Relaxed crystal structures

Ag6RhF12 (R-3), relaxed in r2SCAN:
{"group": "R-3", "cell": {"a": 9.972, "c": 9.629}, "sites": [["Ag", "18f", 0.0417, 0.253, 0.6531], ["Rh", "3a", 0, 0, 0], ["F", "18f", 0.0196, 0.2263, 0.3952], ["F", "18f", 0.048, 0.1842, 0.8917]]}

Ho6PuO12 (R-3), relaxed in r2SCAN:
{"group": "R-3", "cell": {"a": 9.84, "c": 9.305}, "sites": [["Ho", "18f", 0.0385, 0.252, 0.6412], ["Pu", "3a", 0, 0, 0], ["O", "18f", 0.0311, 0.221, 0.3985], ["O", "18f", 0.0379, 0.1969, 0.8871]]}
